Relaxed structures: amorphous Hf51Bi27Zr15Ta7 oxide

A learned potential made each cell by melting and quenching, and DFT then relaxed it at 0 K.

A cell of the glass, with its volume free (Bi9Hf17O65Ta3Zr5), relaxed in r2SCAN+rVV10:
99
Lattice="10.912 0 0 0 10.912 0 0 0 10.912" pbc="T T T"
O 4.333 4.508 0.044
O 4.578 7.481 0.216
O 7.138 1.727 0.337
O 6.874 6.378 0.296
Hf 8.93 6.287 0.361
O 2.046 8.32 0.357
O 4.427 10.308 0.526
Hf 5.829 3.274 0.835
O 8.078 4.118 0.819
Bi 2.392 6.098 0.799
O 7.219 10.081 0.824
O 0.131 6.797 1.004
O 9.048 8.271 1.099
O 10.266 10.803 1.243
Hf 0.348 8.947 1.339
O 2.269 1.859 1.424
O 0.805 4.498 1.897
Bi 5.807 7.45 1.968
O 5.176 1.721 2.051
Zr 3.591 0.365 2.186
O 9.518 2.38 2.34
O 4.625 5.688 2.34
O 8.966 5.887 2.424
Bi 8.532 0.362 2.548
O 1.86 10.034 2.47
O 6.404 3.733 2.74
Bi 0.757 2.658 2.895
Hf 8.371 3.997 2.913
Zr 0.023 6.141 3.017
O 2.116 6.853 3.114
O 10.695 8.309 3.162
O 4.427 9.848 3.365
O 3.577 1.646 3.967
O 7.744 8.858 4.039
Hf 5.565 2.319 4.053
Hf 3.689 5.731 4.076
O 4.616 7.561 4.138
Bi 2.619 8.902 4.232
O 10.049 4.268 4.294
O 6.356 0.354 4.521
O 7.708 2.488 4.528
O 1.934 4.584 4.486
O 9.762 10.8 4.56
Hf 9.577 8.61 4.829
O 4.899 4.214 4.883
Hf 5.872 9.183 4.903
O 10.546 6.691 4.995
O 7.594 5.127 5.1
O 0.397 2.376 5.684
Bi 2.749 2.491 5.847
Zr 0.491 5.049 5.83
Zr 8.605 3.617 5.987
O 0.261 9.413 5.982
O 4.195 9.673 6.041
O 1.897 0.427 6.057
Ta 10.768 0.564 6.126
O 6.338 7.461 6.083
O 5.346 1.945 6.248
O 3.869 6.169 6.156
Hf 6.004 5.465 6.318
Hf 7.097 0.857 6.394
O 9.02 1.508 6.665
O 6.936 9.852 6.668
O 9.065 8.093 6.772
O 1.351 6.665 6.975
O 6.976 3.7 7.171
O 10.044 4.434 7.253
O 1.791 4.224 7.365
Hf 3.261 10.589 7.467
Ta 2.934 5.88 7.797
Hf 7.369 8.1 7.762
Bi 0.187 8.402 7.929
O 10.878 0.06 7.985
O 3.452 1.75 7.975
O 4.458 4.607 8.073
Hf 5.333 2.707 8.236
O 6.574 6.261 8.231
O 2.283 9.106 8.354
O 6.679 1.218 8.465
O 3.902 7.091 8.908
O 4.605 10.258 8.912
Zr 0.308 4.276 8.959
O 6.936 9.363 9.359
O 1.795 5.528 9.544
O 8.708 7.644 9.496
O 6.416 3.894 9.73
O 8.871 0.26 9.839
O 0.126 2.465 9.817
Bi 8.347 2.881 9.922
O 9.755 5.092 9.907
Hf 5.425 5.853 9.86
Hf 10.894 0.417 9.974
O 2.032 0.249 10.071
Hf 3.503 8.972 10.098
O 4.808 1.926 10.238
Bi 2.674 2.303 10.244
O 10.659 9.29 10.203
Hf 6.039 0.138 10.285
Ta 8.574 9.35 10.504
